Relaxed surfaces of YSe (Fm-3m)

Miller indices refer to the conventional cell with roughly a = 5.8 Å. A slab's termination, or an adsorbate's site, needn't be the most stable one. Unless it was free, the lattice is the bulk crystal's, which may come from another functional.

A (100) slab (3 Se and 3 Y atoms), relaxed in RPBE:
6
Lattice="4.1161 0 0 0 4.1161 0 0 0 21.121" pbc="T T F"
Se 0 0 7.413
Y 2.058 2.058 7.865
Y 0 0 10.561
Se 2.058 2.058 10.561
Y 2.058 2.058 13.256
Se 0 0 13.709

A (100) slab (6 Se and 6 Y atoms), relaxed in RPBE with the first 8 atoms held:
12
Lattice="4.1161 4.1161 0 -4.1161 4.1161 0 0 0 21.121" pbc="T T F"
Se 0 0 6.163
Se 0 4.116 6.163
Y -2.058 2.058 6.615
Y 2.058 2.058 6.615
Y 0 0 9.311
Se -2.058 2.058 9.311
Se 2.058 2.058 9.311
Y 0 4.116 9.311
Y 2.051 2.06 12.011
Y 2.051 6.172 12.011
Se -0.007 4.116 12.449
Se 4.113 4.116 12.434
